Relaxed structures: Al0.75Ga0.25Sb/In0.75Al0.25As0.8125Sb0.1875 on GaSb(001)

Each layer is strained to the substrate's lattice, and an alloy is one quasirandom cell.

Bulk In0.75Al0.25As0.8125Sb0.1875, strained in its (001) plane (4 Al, 13 As, 12 In and 3 Sb atoms), relaxed in r2SCAN+rVV10:
32
Lattice="8.6394 0 0 0 8.6394 0 0 0 12.0136" pbc="T T T"
Al 4.48 4.3 0.657
In 8.495 4.302 0.659
In 4.374 0.017 0.774
In 8.584 0.019 0.776
Sb 2.248 4.325 2.109
As 2.158 0.002 2.197
As 6.479 0.1 2.34
As 6.38 4.214 2.261
Al 6.459 2.148 3.709
In 6.46 6.478 3.697
In 2.165 2.088 3.773
In 2.166 6.559 3.776
As 8.506 2.111 5.138
As 4.443 2.101 5.16
As 8.604 6.529 5.228
As 4.345 6.535 5.251
In 4.393 4.296 6.614
In 8.562 4.298 6.607
In 4.382 0.021 6.817
In 8.566 0.022 6.817
Sb 2.157 4.311 8.216
As 2.167 0.008 8.268
Sb 6.481 4.324 8.436
As 6.462 0.003 8.462
In 2.187 2.094 9.859
Al 6.468 2.058 9.851
In 2.187 6.544 9.865
Al 6.469 6.587 9.861
As 8.534 2.112 11.201
As 8.524 6.528 11.234
As 4.445 2.212 11.288
As 4.457 6.427 11.318

A superlattice of the two layers (25 Al, 20 As, 5 Ga, 18 In and 28 Sb atoms), relaxed in r2SCAN:
96
Lattice="8.6394 0 0 0 8.6394 0 0 0 36.6091" pbc="T T T"
Al 4.353 0.023 0.743
Al 8.596 0.023 0.712
Al 8.618 4.304 0.721
Ga 4.331 4.304 0.774
Sb 2.15 0.023 2.24
Sb 6.481 0.004 2.317
Sb 2.149 4.301 2.269
Sb 6.482 4.321 2.307
Al 2.16 2.153 3.832
Al 2.16 6.491 3.797
Al 6.476 2.164 3.854
Al 6.476 6.481 3.852
Sb 0.004 2.162 5.387
Sb 4.313 2.16 5.397
Sb 0.01 6.481 5.378
Sb 4.307 6.482 5.388
Al 0.001 0.001 6.933
Ga 4.319 0.001 6.932
Al 0.003 4.321 6.93
Ga 4.317 4.321 6.933
Sb 2.169 0.001 8.476
Sb 6.47 0.006 8.48
Sb 2.165 4.321 8.474
Sb 6.474 4.316 8.479
Al 2.164 2.163 10.022
Ga 6.471 2.161 10.029
Al 2.166 6.478 10.022
Al 6.475 6.481 10.031
Sb 4.32 2.166 11.577
Sb 8.638 2.152 11.574
Sb 0.006 6.489 11.575
Sb 4.316 6.473 11.577
Al 0.003 4.323 13.116
Ga 4.323 4.321 13.118
Al 4.309 8.636 13.12
Al 0.016 8.638 13.151
Sb 2.172 4.33 14.667
Sb 6.474 4.324 14.657
Sb 2.184 8.628 14.724
Sb 6.463 8.634 14.662
Al 2.193 2.185 16.236
Al 6.459 2.157 16.198
Al 6.46 6.482 16.217
Al 2.193 6.452 16.287
Sb 8.63 2.151 17.698
Sb 8.612 6.489 17.75
Sb 4.345 2.24 17.797
Sb 4.365 6.396 17.848
In 4.338 0.022 19.493
In 8.621 0.026 19.495
Al 4.456 4.291 19.475
In 8.515 4.294 19.452
Sb 2.242 4.321 20.939
As 2.158 0.003 20.981
As 6.479 0.106 21.038
As 6.389 4.208 21.034
Al 6.46 2.129 22.469
In 6.462 6.499 22.452
In 2.163 2.074 22.578
In 2.165 6.57 22.578
As 4.455 2.092 23.941
As 8.493 2.102 23.923
As 4.359 6.538 24.031
As 8.591 6.533 24.011
In 4.404 4.293 25.397
In 8.551 4.295 25.391
In 4.389 0.019 25.607
In 8.562 0.019 25.609
Sb 2.157 4.308 26.998
As 2.168 0.006 27.055
Sb 6.481 4.322 27.237
As 6.462 0.001 27.257
In 2.186 2.091 28.652
Al 6.469 2.051 28.65
In 2.185 6.542 28.657
Al 6.47 6.591 28.66
As 8.53 2.1 30.005
As 8.521 6.537 30.036
As 4.447 2.201 30.087
As 4.458 6.435 30.117
Al 4.485 4.299 31.45
In 8.487 4.301 31.459
In 4.378 0.015 31.615
In 8.576 0.017 31.619
Sb 2.251 4.324 32.88
As 2.158 0.001 33.042
As 6.375 4.215 33.061
As 6.473 0.097 33.212
Al 6.451 2.184 34.55
In 6.452 6.443 34.547
In 2.17 2.122 34.578
In 2.172 6.523 34.582
As 4.421 2.164 36.018
As 8.522 2.176 35.979
As 4.325 6.481 36.111
As 8.622 6.473 36.072
